Relaxed surfaces of BeV2Ru3 (P-3m1)

Miller indices refer to the conventional cell with roughly a = 4.1 Å, c = 5.1 Å. A slab's termination, or an adsorbate's site, needn't be the most stable one. Unless it was free, the lattice is the bulk crystal's, which may come from another functional.

A (11-20) slab (5 Be, 15 Ru and 10 V atoms), relaxed in r2SCAN:
30
Lattice="5.0921 0 0 0 7.1481 0 0 0 22.8139" pbc="T T F"
V 1.587 1.197 7.294
Ru 4.171 1.189 7.348
Be 0 3.574 7.337
Ru 0.921 5.96 7.348
V 3.505 5.951 7.294
Ru 2.546 3.574 7.383
Be 0 0 9.324
Ru 2.546 0 9.324
V 3.504 2.393 9.299
V 1.588 4.755 9.299
Ru 0.85 2.369 9.36
Ru 4.242 4.779 9.36
V 1.636 1.195 11.407
Ru 4.235 1.18 11.407
Be 0 3.574 11.407
Ru 2.546 3.574 11.407
Ru 0.857 5.968 11.407
V 3.456 5.954 11.407
Be 0 0 13.49
Ru 2.546 0 13.49
Ru 0.85 2.369 13.454
V 3.504 2.393 13.515
V 1.588 4.755 13.515
Ru 4.242 4.779 13.454
Ru 2.546 3.574 15.431
V 1.587 1.197 15.52
Ru 4.171 1.189 15.466
Be 0 3.574 15.477
Ru 0.921 5.96 15.466
V 3.505 5.951 15.52

A (11-20) slab with O added as an adsorbate (10 Be, 1 O, 30 Ru and 20 V atoms), relaxed in r2SCAN with the first 36 atoms held:
61
Lattice="5.0921 7.1481 0 -5.0921 7.1481 0 0 0 22.8139" pbc="T T F"
V -1.587 5.951 6.044
V 3.505 5.951 6.044
V -3.505 8.345 6.044
V 1.587 8.345 6.044
Ru -2.546 3.574 6.133
Be 0 3.574 6.087
Ru 2.546 3.574 6.133
Ru -4.171 5.96 6.098
Ru 0.921 5.96 6.098
Ru -0.921 8.337 6.098
Ru 4.171 8.337 6.098
Be 0 10.722 6.087
V -1.588 2.393 8.049
V 1.588 4.755 8.049
V -1.588 9.541 8.049
V 1.588 11.904 8.049
Be 0 0 8.074
Ru 0.85 2.369 8.11
Ru -0.85 4.779 8.11
Ru -2.546 7.148 8.074
Be 0 7.148 8.074
Ru 2.546 7.148 8.074
Ru 0.85 9.517 8.11
Ru -0.85 11.927 8.11
Ru -2.546 3.574 10.157
Be 0 3.574 10.157
Ru 2.546 3.574 10.157
Ru -4.235 5.968 10.157
V -1.636 5.954 10.157
Ru 0.857 5.968 10.157
V 3.456 5.954 10.157
V -3.456 8.343 10.157
Ru -0.857 8.328 10.157
V 1.636 8.343 10.157
Ru 4.235 8.328 10.157
Be 0 10.722 10.157
Be 0.003 0.003 12.239
Ru 0.842 2.374 12.184
Ru -0.843 4.774 12.184
Ru -2.547 7.148 12.236
Be -0.003 7.145 12.24
Ru 2.546 7.148 12.239
Ru 0.842 9.514 12.202
Ru -0.841 11.929 12.202
V -1.601 2.392 12.271
V 1.601 4.756 12.271
V -1.619 9.533 12.266
V 1.619 11.912 12.266
Ru -2.529 3.583 14.173
Be 0 3.573 14.214
Ru 2.527 3.567 14.172
Ru 0.876 5.954 14.204
Ru 4.216 8.342 14.205
Ru -0.808 8.373 14.21
Be -0.001 10.722 14.207
Ru 0.806 13.07 14.211
V 3.524 5.953 14.265
V 1.569 8.343 14.265
V -1.577 5.877 14.363
V -3.515 8.416 14.362
O -2.527 7.16 15.333

A (10-12) slab (5 Be, 15 Ru and 10 V atoms), relaxed in r2SCAN:
30
Lattice="4.1269 0 0 0 8.7763 0 0 0 22.994" pbc="T T F"
V 2.063 0.045 7.276
V 2.063 3.002 7.447
Ru 0 4.471 7.436
Ru 0 1.511 7.462
Be 2.063 5.916 7.456
Ru 0 7.33 7.455
V 0 5.832 9.325
V 0 0.086 9.446
Ru 2.063 1.495 9.405
Be 0 2.989 9.426
Ru 2.063 7.372 9.433
Ru 2.063 4.421 9.451
V 2.063 2.907 11.441
Be 2.063 0.043 11.497
Ru 0 1.514 11.496
Ru 0 4.432 11.497
Ru 0 7.35 11.498
V 2.063 5.956 11.553
V 0 0.001 13.548
Ru 2.063 4.442 13.543
Ru 2.063 1.491 13.561
Be 0 5.874 13.568
Ru 2.063 7.368 13.589
V 0 3.031 13.669
Ru 0 1.533 15.539
Be 2.063 2.947 15.538
V 2.063 5.861 15.547
Ru 0 7.352 15.533
Ru 0 4.392 15.558
V 2.063 0.042 15.718

A (10-12) slab with O added as an adsorbate (10 Be, 1 O, 30 Ru and 20 V atoms), relaxed in r2SCAN with the first 36 atoms held:
61
Lattice="8.2539 0 0 0 8.7763 0 0 0 22.994" pbc="T T F"
V 2.063 0.045 6.026
V 6.19 0.045 6.026
Ru 0 1.511 6.212
Ru 4.127 1.511 6.212
V 2.063 3.002 6.197
V 6.19 3.002 6.197
Ru 0 4.471 6.186
Ru 4.127 4.471 6.186
Be 2.063 5.916 6.206
Be 6.19 5.916 6.206
Ru 0 7.33 6.205
Ru 4.127 7.33 6.205
V 0 5.832 8.075
V 4.127 5.832 8.075
V 0 0.086 8.196
V 4.127 0.086 8.196
Ru 2.063 1.495 8.155
Ru 6.19 1.495 8.155
Be 0 2.989 8.176
Be 4.127 2.989 8.176
Ru 2.063 4.421 8.201
Ru 6.19 4.421 8.201
Ru 2.063 7.372 8.183
Ru 6.19 7.372 8.183
Be 2.063 0.043 10.247
Be 6.19 0.043 10.247
Ru 0 1.514 10.246
Ru 4.127 1.514 10.246
V 2.063 2.907 10.191
V 6.19 2.907 10.191
Ru 0 4.432 10.247
Ru 4.127 4.432 10.247
Ru 0 7.35 10.248
Ru 4.127 7.35 10.248
V 2.063 5.956 10.303
V 6.19 5.956 10.303
Ru 2.063 1.514 12.28
Ru 6.19 1.483 12.307
Ru 2.063 4.443 12.284
Ru 6.19 4.43 12.289
Be 0.006 5.882 12.319
Be 4.121 5.882 12.319
Ru 6.19 7.35 12.322
V 0.021 8.771 12.301
V 4.106 8.771 12.301
V 4.133 3.03 12.412
V 8.248 3.03 12.412
Ru 2.063 7.374 12.357
Ru 0.019 1.516 14.281
Ru 4.108 1.516 14.281
Be 2.063 2.949 14.295
Be 6.19 2.95 14.255
Ru 0.016 4.406 14.306
Ru 4.111 4.406 14.306
V 6.19 5.844 14.317
Ru 4.274 7.349 14.325
Ru 8.107 7.349 14.325
V 2.063 5.775 14.407
V 6.19 -0.001 14.493
V 2.063 0.12 14.502
O 2.063 7.31 15.453
